Relaxed point defects in Ag2HgGeTe2S2 (Pmn21)

Each is one defect in a periodic cell, named by the atoms that it adds and removes. Nearby atoms may have rearranged, and its site needn't be the most stable one. Unless it was free, the lattice is the bulk crystal's, which may come from another functional.

Hg in place of one S atom (Ag12Ge6Hg7S11Te12, charge -3, atomic moments summing to 0.6 μB), loosely relaxed in r2SCAN+rVV10:
48
Lattice="0 7.2984 -6.8824 8.6016 0 -6.8824 -8.6016 -7.2984 -6.8824" pbc="T T T"
S 0.064 -0.939 -17.991
Ge -0.027 1.189 -17.07
S 0.02 0.888 -14.844
Te -2.248 -2.344 -14.723
Te 2.312 -2.32 -14.65
S -4.185 1.036 -14.623
Te 6.339 4.908 -14.642
S 4.283 1.013 -14.476
Ag -2.13 -5.024 -14.096
Ag 2.033 2.107 -13.986
Ag -1.949 2.211 -14.014
Ge -4.259 -1.07 -13.821
Hg 0.072 -1.338 -13.03
S -4.378 -0.886 -11.608
S 4.284 5.931 -11.55
S 4.396 -1.207 -11.444
Te -2.284 -5.091 -11.33
Te 2.132 -4.953 -11.317
Te -1.86 2.463 -11.258
Te 1.888 2.433 -11.231
Te 6.475 2.476 -11.068
Ag 6.495 5.256 -10.569
Ag -3.135 -2.641 -10.52
Ag -6.306 -2.042 -10.476
Ag 2.105 5.138 -10.542
Ag 2.588 -2.42 -10.389
Hg -0.216 -2.148 -10.438
Hg -4.509 -6.403 -10.283
Hg 4.082 1.096 -10.344
Ge -0.007 0.835 -10.131
Hg -4.144 1.475 -10.099
Te -1.802 -2.408 -8.072
S -8.541 -6.005 -8.019
S -0.009 1.719 -7.956
Te 2.273 4.925 -7.798
Te 2.092 -2.345 -7.732
S 4.342 0.971 -7.703
Ag -6.301 -5.013 -7.202
Ag 2.296 2.185 -7.013
Ge -4.076 -1.227 -6.902
Ge 4.246 -1.136 -6.91
Ag -2.246 2.207 -6.894
Hg -0.052 -0.514 -6.78
Hg 0.024 6.259 -6.769
Te 2.004 2.525 -4.307
S -0.002 -0.875 -4.241
Ag -2.098 -2.181 -3.612
Ge -0.039 1.219 -3.376

Hg in place of one Te atom (Ag12Ge6Hg7S12Te11, charge +2), loosely relaxed in r2SCAN+rVV10:
48
Lattice="0 7.2984 -6.8824 8.6016 0 -6.8824 -8.6016 -7.2984 -6.8824" pbc="T T T"
S 0.099 -0.843 -18.026
Ge -0.134 1.202 -17.212
S 0.113 1.348 -15.019
Te -2.325 -2.401 -14.731
Te 6.277 4.792 -14.62
S 4.25 0.897 -14.507
S -4.251 0.97 -14.491
Te 2.138 -2.452 -14.363
Ag -2.051 2.106 -14.001
Ag -2.15 -5.104 -13.879
Ag 2.203 2.202 -13.916
Ge -4.349 -1.137 -13.719
Hg -0.214 -0.923 -13.718
S -4.527 -1.276 -11.471
S 4.306 6 -11.513
Hg 1.758 -4.468 -11.438
S 4.358 -1.295 -11.418
Te -2.064 2.461 -11.277
Te -2.199 -4.82 -11.161
Te 2.018 2.478 -11.209
S -0.083 -0.943 -11.123
Te 6.531 2.458 -11.147
Ag 6.544 5.231 -10.616
Ag -2.29 -2.059 -10.509
Ag 2.144 5.224 -10.465
Ag 2.158 -1.754 -10.43
Hg -4.501 -6.316 -10.268
Ag -6.59 -2.256 -10.256
Ge -0.023 1.174 -10.307
Hg 4.235 1.098 -10.24
Hg -3.79 0.706 -10.076
S -0.062 1.317 -8.074
S 8.543 1.224 -7.992
Te -2.286 -2.435 -7.781
Te 2.216 -2.424 -7.808
Te 2.256 4.812 -7.756
S 4.32 0.978 -7.647
Ag -6.412 -5.21 -7.351
Ag 2.128 2.05 -7.052
Ag -2.19 2.072 -6.966
Ge 4.277 -1.125 -6.873
Hg -0.037 6.116 -6.879
Ge -4.303 -1.199 -6.766
Hg -0.027 -1.008 -6.841
Te 1.943 2.447 -4.33
S -0.015 -0.958 -4.239
Ag -2.098 -2.152 -3.548
Ge -0.063 1.115 -3.366

Hg in place of one Te atom (Ag12Ge6Hg7S12Te11, charge -2), loosely relaxed in r2SCAN+rVV10:
48
Lattice="0 7.2984 -6.8824 8.6016 0 -6.8824 -8.6016 -7.2984 -6.8824" pbc="T T T"
S -0.041 -1.103 -17.965
Ge 0.387 1.09 -17.162
Hg 3.247 2.491 -17.047
S -0.083 1.232 -14.825
Te 2.301 -2.275 -14.741
Te 6.31 4.825 -14.691
Te -2.249 -2.465 -14.628
S -4.215 0.906 -14.467
Ag 2.199 2.03 -14.119
Ag -2.061 -5.174 -13.836
Ge -4.3 -1.19 -13.64
Hg -0.042 -0.999 -13.585
Ag -2.111 2.168 -13.62
Hg 0.971 -3.961 -12.139
S -4.338 -1.051 -11.461
S 4.246 6.033 -11.467
S 4.423 -1.359 -11.441
Te 1.998 2.324 -11.284
Te -1.974 -4.965 -11.097
Te 6.549 2.399 -11.105
S -0.002 -1.024 -10.969
Te -2.326 2.109 -10.903
Ag -6.4 -2.15 -10.618
Ag -2.316 -2.215 -10.567
Ag 2.12 5.011 -10.529
Ag 6.366 5.207 -10.47
Ag 2.255 -1.998 -10.373
Hg 4.234 0.992 -10.29
Ge -0.072 1.13 -10.254
Hg -4.237 -6.177 -10.206
S 0.083 1.297 -8.001
Te -2.299 -2.507 -7.782
Te 2.29 4.813 -7.79
S 4.398 0.925 -7.654
Ag -6.295 -5.048 -7.594
Te 2.213 -2.422 -7.643
S -4.188 0.935 -7.6
Ag -2.078 2.12 -6.96
Ag 2.278 2.106 -7.023
Hg -0.127 -1.022 -6.864
Ge 4.32 -1.157 -6.811
Ge -4.244 -1.094 -6.798
Hg -0.014 6.071 -6.726
Te 2.01 2.372 -4.293
S -0.01 -1.022 -4.237
Ag -2.012 -2.482 -3.736
Ge -0.029 1.053 -3.372
S 0.043 1.14 -1.132

Hg in place of one Te atom (Ag12Ge6Hg7S12Te11, charge -4), loosely relaxed in r2SCAN+rVV10:
48
Lattice="0 7.2984 -6.8824 8.6016 0 -6.8824 -8.6016 -7.2984 -6.8824" pbc="T T T"
S -0.073 -1.206 -17.679
Ge 0.247 1.022 -17.076
S 0.031 1.132 -14.739
Te 6.552 5.019 -14.667
Te -2.331 -2.561 -14.607
S -4.067 0.84 -14.622
S 0.321 -5.713 -14.063
Ag 2.337 1.95 -14.134
Ge -4.329 -1.178 -13.7
Ag -2.043 2.208 -13.692
Ag -2.187 -5.211 -13.61
Hg -0.029 -1.189 -13.608
Hg 0.621 -3.867 -11.948
S 4.217 6.04 -11.566
S 4.479 -1.238 -11.508
S -4.395 -1.1 -11.506
Te 1.958 2.42 -11.341
Te 6.568 2.341 -11.138
S 0.057 -0.91 -10.956
Te -2.359 2.183 -10.977
Hg -5.476 2.006 -10.852
Te -2.163 -5.028 -10.849
Ag -2.245 -2.168 -10.743
Ag -6.336 -2.354 -10.601
Ag 2.373 -2.187 -10.592
Ag 2.059 5.108 -10.491
Ag 6.224 5.065 -10.496
Hg -4.662 -5.99 -10.428
Ge -0.095 1.225 -10.275
Hg 4.211 1.171 -10.339
S 0.123 1.332 -8.033
Te 2.374 -2.552 -7.885
Te -2.282 -2.503 -7.934
Te -6.18 -2.354 -7.793
S -4.075 0.942 -7.803
S 4.358 0.922 -7.665
Te 2.16 4.923 -7.747
Hg 0.007 -1.096 -7.127
Ag -2.066 2.268 -7.016
Ag -5.85 -4.979 -6.928
Ge 4.373 -1.202 -6.901
Ge -4.142 -1.04 -6.859
Ag 2.317 2.215 -6.938
Hg 0.055 6.536 -6.425
S 0.003 -1.134 -4.575
Te 1.549 2.322 -4.271
Ag -1.952 -2.451 -3.787
Ge -0.261 0.643 -3.025

Hg in place of one Te atom (Ag12Ge6Hg7S12Te11, charge +1, atomic moments summing to 0.7 μB), relaxed in r2SCAN+rVV10:
48
Lattice="0 7.2984 -6.8824 8.6016 0 -6.8824 -8.6016 -7.2984 -6.8824" pbc="T T T"
S -0.071 -0.937 -17.959
Ge 0.099 1.211 -17.226
S -0.042 1.265 -14.954
S -0.05 -6.063 -14.875
Te -2.344 -2.439 -14.661
Te 6.289 4.836 -14.643
Te 2.161 -2.423 -14.527
S -4.317 0.953 -14.546
S 4.241 0.964 -14.526
Ag -2.172 2.175 -14.008
Ag -2.18 -5.161 -13.879
Ag 2.069 2.102 -13.934
Ge -4.375 -1.136 -13.742
Hg -0.147 -0.994 -13.704
S -4.494 -1.261 -11.483
S 4.329 -1.233 -11.471
S 4.242 6.035 -11.517
Te -2.037 2.448 -11.27
Te -2.03 -4.795 -11.178
Hg 2.433 -4.641 -11.245
Te 6.549 2.447 -11.159
Te 2.006 2.467 -11.214
S -0.072 -0.967 -11.094
Ag -2.301 -2.079 -10.525
Ag 2.108 5.205 -10.472
Ag 6.376 5.192 -10.514
Ag -6.617 -2.207 -10.409
Ag 2.179 -1.801 -10.424
Hg -4.305 -6.201 -10.337
Ge -0.013 1.137 -10.292
Hg 4.247 1.128 -10.234
Hg -3.949 0.826 -10.137
S -0.055 1.3 -8.06
Te 2.199 -2.462 -7.788
Te -2.312 -2.402 -7.79
Te 2.205 4.838 -7.757
S 4.283 0.96 -7.648
Ag -6.428 -5.134 -7.268
Ag -2.193 2.123 -6.996
Ag 2.118 2.094 -7.043
Ge 4.256 -1.147 -6.873
Ge -4.346 -1.148 -6.823
Hg -0.041 -1.025 -6.831
Hg -0.049 6.179 -6.76
Te 1.982 2.418 -4.312
S -0.047 -0.965 -4.227
Ag -2.164 -2.168 -3.59
Ge -0.041 1.109 -3.357

Hg in place of one Te atom (Ag12Ge6Hg7S12Te11, charge -1, atomic moments summing to 0.7 μB), loosely relaxed in r2SCAN+rVV10:
48
Lattice="0 7.2984 -6.8824 8.6016 0 -6.8824 -8.6016 -7.2984 -6.8824" pbc="T T T"
S -0.034 -1.097 -17.907
Hg 3.15 2.08 -17.141
Ge 0.389 1.027 -17.046
Te 2.263 -2.257 -14.769
S -0.08 1.232 -14.775
Te 6.343 4.85 -14.695
Te -2.25 -2.463 -14.596
S -4.225 0.921 -14.536
Ag 2.214 1.979 -14.021
Ag -2.086 -5.191 -13.853
Ge -4.294 -1.155 -13.656
Ag -2.166 2.176 -13.665
Hg -0.061 -1.016 -13.547
Hg 1.088 -3.895 -12.12
S 4.39 -1.343 -11.452
S -4.344 -0.975 -11.47
S 4.288 6.038 -11.484
Te 1.928 2.396 -11.24
Te -1.816 -4.893 -11.127
Te 6.545 2.368 -11.113
S 0.004 -1.002 -10.937
Te -2.369 2.184 -10.944
Ag -6.377 -2.174 -10.67
Ag -2.339 -2.156 -10.579
Ag 2.152 5.104 -10.506
Ag 6.38 5.121 -10.467
Hg -4.12 -6.185 -10.276
Ag 2.289 -2.073 -10.323
Hg 4.164 1.019 -10.312
Ge -0.127 1.137 -10.213
S -8.557 -6.146 -8
S 0.046 1.313 -7.97
Te -2.309 -2.5 -7.796
Te 2.296 4.83 -7.765
S -4.198 0.92 -7.66
S 4.374 0.927 -7.666
Ag -6.299 -5.017 -7.586
Te 2.228 -2.486 -7.641
Ag -2.134 2.147 -6.976
Ag 2.254 2.117 -7.013
Hg -0.126 -1.031 -6.892
Ge 4.326 -1.162 -6.841
Ge -4.272 -1.108 -6.816
Hg 0.013 6.086 -6.693
S 0.002 -1.011 -4.254
Te 2.067 2.359 -4.279
Ag -2.023 -2.425 -3.746
Ge -0.008 1.053 -3.362

Hg in place of one Ag atom (Ag11Ge6Hg7S12Te12, charge +1), loosely relaxed in r2SCAN+rVV10:
48
Lattice="0 7.2984 -6.8824 8.6016 0 -6.8824 -8.6016 -7.2984 -6.8824" pbc="T T T"
S 0.016 -0.95 -17.973
Ge -0.003 1.137 -17.16
S -0.004 -6.021 -14.916
S 0.017 1.229 -14.897
Te -2.294 -2.475 -14.656
Te 2.283 -2.475 -14.622
S 4.309 0.955 -14.58
Te 6.348 4.856 -14.632
S -4.246 0.959 -14.531
Ag -2.137 -5.19 -13.877
Ag -2.11 2.151 -13.901
Hg 2.174 2.197 -13.798
Hg -0.019 -1.177 -13.718
Ge -4.292 -1.131 -13.72
S -4.291 -1.28 -11.483
S 4.299 -1.276 -11.488
S 4.314 6.018 -11.478
Te 2 -4.832 -11.217
Te -2.052 2.461 -11.176
Te 6.571 2.454 -11.196
Te -2.057 -4.881 -11.146
S -0.008 -0.958 -11.11
Te 2.048 2.464 -11.06
Ag -6.447 -2.116 -10.456
Ag -2.147 -2.149 -10.514
Ag 2.133 -2.123 -10.522
Ag 6.466 5.188 -10.49
Hg -4.363 1.07 -10.373
Ag 2.162 5.272 -10.428
Hg -4.371 -6.236 -10.256
Ge -0.058 1.113 -10.273
Hg 4.376 1.009 -10.244
S -0.012 1.273 -8.039
Te -2.278 -2.426 -7.782
Te 2.24 -2.385 -7.784
Te 2.27 4.85 -7.725
S 4.317 0.947 -7.642
Ag -6.421 -5.238 -7.058
Ag -2.152 2.127 -7.035
Ag 2.158 2.092 -7.036
Ge -4.31 -1.143 -6.839
Ge 4.331 -1.141 -6.822
Hg -0.073 -1.04 -6.776
Hg 0.012 6.244 -6.817
Te 2.016 2.456 -4.321
S -0.007 -0.955 -4.202
Ag -2.161 -2.108 -3.586
Ge -0.007 1.144 -3.386

Hg in place of one Ge atom (Ag12Ge5Hg7S12Te12, charge -2), loosely relaxed in r2SCAN+rVV10:
48
Lattice="0 7.2984 -6.8824 8.6016 0 -6.8824 -8.6016 -7.2984 -6.8824" pbc="T T T"
S 0.027 -1.282 -18.095
Hg -0.04 1.006 -17.052
Te -2.204 -2.388 -14.658
Te 6.33 4.859 -14.701
Te 2.236 -2.406 -14.65
S -4.279 0.946 -14.57
S 0.005 1.394 -14.571
S 4.359 0.978 -14.541
Ag -2.134 -5.135 -13.951
Ag 2.25 2.102 -13.814
Ag -2.219 2.175 -13.812
Ge -4.269 -1.131 -13.735
Hg 0.015 -0.911 -13.656
S 4.322 -1.254 -11.517
S -4.309 -1.186 -11.506
S 4.304 6.016 -11.498
Te -2.144 -4.759 -11.257
Te 2.054 -4.731 -11.297
Te 6.52 2.397 -11.155
Te -2.044 2.406 -11.079
Te 2.034 2.47 -11.1
S 0.019 -0.973 -11.01
Ag -6.378 -2.166 -10.496
Ag -2.19 -2.113 -10.527
Ag 2.191 -2.12 -10.452
Ag 2.151 5.246 -10.473
Ag 6.421 5.166 -10.505
Hg -4.246 -6.183 -10.309
Hg -4.482 1.181 -10.287
Hg 4.247 1.019 -10.243
Ge 0.002 1.123 -10.237
S 0.02 1.246 -7.991
Te -2.305 -2.445 -7.791
Te 2.327 4.828 -7.779
Te 2.289 -2.476 -7.733
S 4.32 0.944 -7.65
Ag -6.426 -5.187 -7.097
Ag 2.177 2.112 -6.998
Ag -2.11 2.165 -7.006
Ge -4.317 -1.115 -6.869
Hg -0.014 -1.135 -6.87
Ge 4.32 -1.149 -6.843
Hg 0.035 6.184 -6.791
Te 2.007 2.387 -4.287
S -0.012 -0.979 -4.248
Ag -2.156 -2.147 -3.665
Ge -0.034 1.105 -3.397
S -0.009 1.216 -1.164

Hg in place of one Ge atom (Ag12Ge5Hg7S12Te12, charge -1, atomic moments summing to 0.7 μB), loosely relaxed in r2SCAN+rVV10:
48
Lattice="0 7.2984 -6.8824 8.6016 0 -6.8824 -8.6016 -7.2984 -6.8824" pbc="T T T"
S 0.014 -1.314 -18.134
Hg -0.013 0.864 -16.97
Te 6.33 4.862 -14.707
Te -2.21 -2.398 -14.628
Te 2.216 -2.404 -14.63
S -4.289 0.947 -14.575
S 4.337 0.979 -14.55
S -0.01 1.387 -14.549
Ag -2.102 -5.164 -13.955
Ag 2.244 2.126 -13.821
Ag -2.239 2.184 -13.807
Ge -4.286 -1.132 -13.73
Hg 0.004 -0.922 -13.601
S -4.338 -1.166 -11.493
S 4.316 -1.24 -11.506
S 4.345 6.058 -11.483
Te -2.028 -4.757 -11.274
Te 1.971 -4.733 -11.3
Te 6.541 2.377 -11.174
Te -2.062 2.423 -11.074
Te 2.009 2.482 -11.108
S 0 -0.972 -10.976
Ag -6.4 -2.179 -10.486
Ag -2.235 -2.121 -10.545
Ag 2.193 -2.122 -10.467
Ag 6.428 5.101 -10.486
Ag 2.193 5.258 -10.493
Hg -4.187 -6.14 -10.317
Hg -4.502 1.218 -10.288
Hg 4.226 1.046 -10.245
Ge -0.016 1.129 -10.217
S 0.009 1.256 -7.976
Te -2.316 -2.441 -7.794
Te 2.323 4.828 -7.794
Te 2.305 -2.457 -7.734
S 4.335 0.961 -7.642
Ag -6.431 -5.189 -7.084
Ag 2.177 2.113 -7.015
Ag -2.136 2.168 -7.021
Ge -4.326 -1.111 -6.863
Hg -0.013 -1.142 -6.891
Ge 4.337 -1.133 -6.835
Hg 0.037 6.172 -6.85
S 0.013 -0.99 -4.263
Te 2.04 2.398 -4.3
Ag -2.147 -2.125 -3.673
Ge -0.007 1.09 -3.42
S 0.012 1.222 -1.187

Ge in place of one S atom (Ag12Ge7Hg6S11Te12, charge -2), loosely relaxed in r2SCAN+rVV10:
48
Lattice="0 7.2984 -6.8824 8.6016 0 -6.8824 -8.6016 -7.2984 -6.8824" pbc="T T T"
S 0.009 -0.946 -18.051
Ge -0.027 1.143 -17.112
Ge 0.026 2.102 -14.874
Te 6.324 4.89 -14.696
Te -2.066 -2.299 -14.553
Te 2.039 -2.307 -14.561
S -4.346 0.886 -14.539
Ag -2.121 -5.054 -14.124
Ag 2.286 1.81 -13.795
Ge -4.24 -1.218 -13.718
Ag -2.172 1.753 -13.707
Hg 0.062 -0.175 -13.618
S -4.26 -1.286 -11.469
S 4.23 -1.282 -11.489
S 4.33 6.017 -11.482
Te -2.036 -4.905 -11.386
Te 1.97 -4.88 -11.414
Te 2.003 2.441 -11.085
Te 6.545 2.472 -11.146
S -0.012 -1.004 -11.023
Te -2.061 2.391 -11.01
Ag 2.139 5.247 -10.487
Ag -2.143 -2.285 -10.397
Ag 2.11 -2.271 -10.395
Ag -6.429 -2.03 -10.4
Ag 6.464 5.254 -10.387
Hg -4.208 -6.229 -10.269
Hg 4.266 1.006 -10.28
Hg -4.513 1.098 -10.261
Ge -0.011 1.051 -10.163
S 0.044 1.086 -7.918
Te 2.313 4.806 -7.768
Te -2.46 -2.723 -7.664
Te 2.367 -2.663 -7.656
S -4.121 0.966 -7.678
S 4.315 1.01 -7.675
Ag -6.456 -5.087 -7.261
Hg -0.073 -1.408 -7.049
Ag 2.154 2.102 -6.951
Ag -2.011 2.208 -6.982
Ge -4.369 -1.155 -6.888
Ge 4.285 -1.092 -6.855
Hg 0.022 6.176 -6.84
S -0.011 -0.963 -4.333
Te 2.06 2.461 -4.241
Ag -2.176 -2.09 -3.684
Ge -0.01 1.102 -3.467
S -0.014 1.192 -1.232

Ge in place of one S atom (Ag12Ge7Hg6S11Te12, charge -1, atomic moments summing to 0.6 μB), relaxed in r2SCAN+rVV10:
48
Lattice="0 7.2984 -6.8824 8.6016 0 -6.8824 -8.6016 -7.2984 -6.8824" pbc="T T T"
S 0.001 -0.978 -18.074
Ge -0.018 1.111 -17.171
Ge 0.047 2.079 -14.916
Te 6.352 4.866 -14.675
Te 2.034 -2.293 -14.574
S -4.304 0.921 -14.56
Te -2.059 -2.303 -14.541
Ag -2.136 -5.078 -14.118
Ge -4.232 -1.182 -13.729
Hg -0.009 -0.207 -13.664
Ag 2.303 1.849 -13.687
Ag -2.178 1.844 -13.648
S -4.256 -1.299 -11.482
S 4.232 -1.307 -11.489
S 4.333 6.016 -11.481
Te -2.023 -4.903 -11.368
Te 1.979 -4.881 -11.4
Te 6.542 2.461 -11.148
S -0.007 -1.001 -11.049
Te -2.062 2.402 -10.97
Te 1.975 2.447 -11.035
Ag 2.145 5.266 -10.489
Ag -2.13 -2.269 -10.438
Ag 2.101 -2.265 -10.397
Ag -6.431 -2.019 -10.419
Ag 6.467 5.233 -10.382
Hg -4.236 -6.211 -10.314
Hg 4.271 1.001 -10.296
Hg -4.496 1.061 -10.31
Ge -0.025 1.032 -10.145
S 0.014 1.117 -7.903
Te 2.349 4.803 -7.781
Te -2.408 -2.664 -7.703
Te 2.375 -2.604 -7.663
S -4.194 0.899 -7.694
S 4.304 0.97 -7.677
Ag -6.445 -5.075 -7.263
Hg -0.041 -1.343 -6.982
Ag 2.153 2.089 -6.954
Ag -2.099 2.161 -6.989
Ge -4.384 -1.197 -6.867
Hg 0.066 6.165 -6.867
Ge 4.333 -1.115 -6.842
S -0.018 -0.97 -4.307
Te 2.042 2.475 -4.25
Ag -2.186 -2.076 -3.648
Ge -0.011 1.103 -3.454
S -0.008 1.191 -1.217

Ge in place of one Te atom (Ag12Ge7Hg6S12Te11, charge -2), relaxed in r2SCAN+rVV10:
48
Lattice="0 7.2984 -6.8824 8.6016 0 -6.8824 -8.6016 -7.2984 -6.8824" pbc="T T T"
S 0.02 -0.931 -17.875
Ge 0.131 1.281 -17.202
S -0.021 1.29 -14.909
Te -2.221 -2.466 -14.626
Te 6.424 4.926 -14.64
S -4.24 0.916 -14.516
Ag 2.201 2.04 -13.96
Ag -2.107 -5.201 -13.87
Hg 0.078 -1.034 -13.753
Ag -2.113 2.161 -13.767
Ge -4.259 -1.176 -13.676
S -4.261 -1.232 -11.471
S 4.317 6.038 -11.495
Ge 1.788 -4.649 -11.44
S 4.333 -1.269 -11.442
Te 6.533 2.444 -11.205
Te 1.995 2.47 -11.225
Te -2.099 -4.897 -11.138
S 0.052 -0.929 -11.102
Te -2.174 2.349 -11.034
Ag 2.121 -2.325 -10.564
Ag -2.108 -2.145 -10.543
Ag 2.147 5.202 -10.479
Ag 6.455 5.183 -10.477
Ag -6.388 -2.058 -10.379
Hg 4.224 1.068 -10.302
Ge -0.049 1.159 -10.288
Hg -4.965 1.327 -10.334
Hg -4.364 -6.221 -10.231
S -8.584 -6.055 -8.058
S 0.044 1.243 -8.035
Te -2.268 -2.457 -7.782
Te 2.353 -2.495 -7.83
Te 2.287 4.858 -7.755
Te -6.256 -2.513 -7.668
S -4.218 0.935 -7.661
S 4.332 0.962 -7.67
Ag -2.105 2.174 -7.073
Ag 2.187 2.125 -7.002
Ag -6.447 -5.441 -6.887
Hg 0.06 -1.16 -6.931
Ge 4.335 -1.136 -6.852
Ge -4.258 -1.103 -6.801
Hg 0.079 6.262 -6.653
S 0.007 -0.959 -4.295
Te 1.99 2.473 -4.283
Ag -2.095 -2.213 -3.651
Ge -0.046 1.111 -3.412

Ge in place of one Te atom (Ag12Ge7Hg6S12Te11, charge -1, atomic moments summing to 0.6 μB), relaxed in r2SCAN+rVV10:
48
Lattice="0 7.2984 -6.8824 8.6016 0 -6.8824 -8.6016 -7.2984 -6.8824" pbc="T T T"
S 0.033 -0.926 -17.928
Ge 0.121 1.253 -17.205
S 0.001 -6.063 -14.894
S -0.016 1.3 -14.926
Te -2.244 -2.431 -14.659
Te 2.31 -2.439 -14.607
Te 6.393 4.873 -14.641
S -4.302 0.948 -14.461
Ag -2.141 -5.153 -13.883
Ag 2.201 2 -13.946
Ag -2.125 2.138 -13.804
Ge -4.285 -1.164 -13.676
Hg 0.028 -1.018 -13.741
S -4.25 -1.251 -11.463
S 4.36 -1.299 -11.457
S 4.302 6.043 -11.511
Ge 1.869 -4.626 -11.312
Te 2.001 2.448 -11.221
Te 6.552 2.434 -11.166
Te -2.084 -4.913 -11.148
S 0.03 -0.95 -11.111
Te -2.145 2.34 -11.068
Ag -2.107 -2.178 -10.523
Ag 2.162 -2.184 -10.515
Ag -6.402 -2.086 -10.451
Ag 2.156 5.187 -10.48
Ag 6.454 5.204 -10.515
Hg -4.884 1.229 -10.372
Ge -0.041 1.143 -10.28
Hg 4.23 1.053 -10.3
Hg -4.356 -6.22 -10.195
S 0.039 1.245 -8.029
Te -2.252 -2.473 -7.77
Te 2.321 -2.524 -7.789
Te 2.287 4.84 -7.755
S -4.22 0.917 -7.679
S 4.327 0.943 -7.675
Ag -6.457 -5.164 -6.963
Ag -2.11 2.136 -7.034
Ag 2.189 2.109 -7.005
Ge 4.33 -1.15 -6.866
Hg 0.045 -1.122 -6.9
Ge -4.245 -1.122 -6.815
Hg 0.051 6.204 -6.714
S 0.015 -0.952 -4.258
Te 2.005 2.457 -4.283
Ag -2.072 -2.226 -3.637
Ge -0.021 1.118 -3.374

Ge in place of one Ag atom (Ag11Ge7Hg6S12Te12, charge +3), loosely relaxed in r2SCAN+rVV10:
48
Lattice="0 7.2984 -6.8824 8.6016 0 -6.8824 -8.6016 -7.2984 -6.8824" pbc="T T T"
S 0.032 -0.935 -17.949
Ge 0.094 1.152 -17.162
S -0.02 -5.969 -14.915
S 0.271 1.296 -14.774
Te -2.283 -2.533 -14.668
Te 2.231 -2.472 -14.667
S 4.053 1.076 -14.578
Te 6.382 4.852 -14.641
S -4.095 0.954 -14.541
Ag -1.958 2.217 -13.876
Ge 2.194 2.212 -13.852
Ag -2.167 -5.215 -13.751
Ge -4.266 -1.152 -13.775
Hg -0.052 -1.347 -13.575
S -4.284 -1.273 -11.527
Te 1.947 -4.803 -11.418
S 4.175 -1.256 -11.428
S 4.33 5.982 -11.43
Te 6.599 2.439 -11.288
Te 2.104 2.382 -11.207
Te -1.969 2.577 -11.149
Te -2.017 -4.883 -11
S 0.041 -1.011 -11.016
Hg -4.33 1.181 -10.813
Ag -2.159 -2.124 -10.552
Ag -6.429 -2.11 -10.507
Ag 2.166 5.134 -10.46
Ag 6.51 5.139 -10.497
Hg -4.382 -6.263 -10.259
Ag 2.132 -2.29 -10.344
Ge -0.071 1.081 -10.292
Hg 4.599 0.953 -10.102
S -0.018 1.298 -8.062
Te -2.424 -2.315 -7.815
Te 2.256 4.847 -7.745
Te 2.159 -2.518 -7.635
S 4.272 0.869 -7.574
Ag -6.314 -5.274 -7.29
Ag -2.272 2.107 -7.142
Ag 2.132 2.096 -7.033
Ge 4.361 -1.229 -6.762
Ge -4.466 -1.099 -6.77
Hg 0.029 6.309 -6.82
Hg -0.395 -0.872 -6.646
Te 2.041 2.464 -4.326
S 0.023 -0.96 -4.167
Ag -2.234 -1.919 -3.564
Ge 0.015 1.164 -3.383

Ge in place of one Ag atom (Ag11Ge7Hg6S12Te12, charge +1), loosely relaxed in r2SCAN+rVV10:
48
Lattice="0 7.2984 -6.8824 8.6016 0 -6.8824 -8.6016 -7.2984 -6.8824" pbc="T T T"
S 0.006 -0.962 -17.962
Ge -0.086 1.103 -17.101
S 0.016 -6.006 -14.882
S -0.207 1.17 -14.844
Te -2.31 -2.466 -14.677
Te 2.313 -2.494 -14.589
Te 6.346 4.872 -14.599
S -4.35 0.959 -14.49
Ge 2.158 2.122 -14.313
Ag -2.136 -5.164 -13.905
Ag -2.276 2.203 -13.804
Hg -0.014 -1.252 -13.698
Ge -4.322 -1.147 -13.727
S -4.321 -1.303 -11.488
Te 1.988 2.447 -11.455
S 4.322 6.104 -11.477
S 4.317 -1.315 -11.446
Te -2.073 -4.876 -11.177
Te 6.576 2.445 -11.19
S -0.005 -0.996 -11.11
Te -2.065 2.469 -11.096
Te 2.01 -4.855 -11.006
Ag -2.168 -2.154 -10.519
Ag 2.199 5.171 -10.491
Ag 6.442 5.179 -10.521
Ag -6.467 -2.133 -10.423
Ag 2.152 -2.087 -10.42
Ge -0.018 1.107 -10.36
Hg 4.254 1.087 -10.395
Hg -4.302 0.993 -10.27
Hg -4.384 -6.177 -10.2
S 0.129 1.275 -8.129
Te -2.231 -2.455 -7.782
S 4.365 0.987 -7.751
Te 2.258 4.821 -7.769
Te 2.234 -2.28 -7.692
S -4.126 0.905 -7.6
Ag -1.962 2.141 -7.036
Ag 2.248 2.096 -7.03
Ag -6.475 -5.21 -6.86
Ge -4.255 -1.194 -6.793
Ge 4.351 -1.057 -6.824
Hg 0.035 6.243 -6.818
Hg -0.125 -0.957 -6.739
Te 2.005 2.466 -4.33
S 0.025 -0.947 -4.176
Ag -2.129 -2.067 -3.542
Ge 0.001 1.152 -3.353
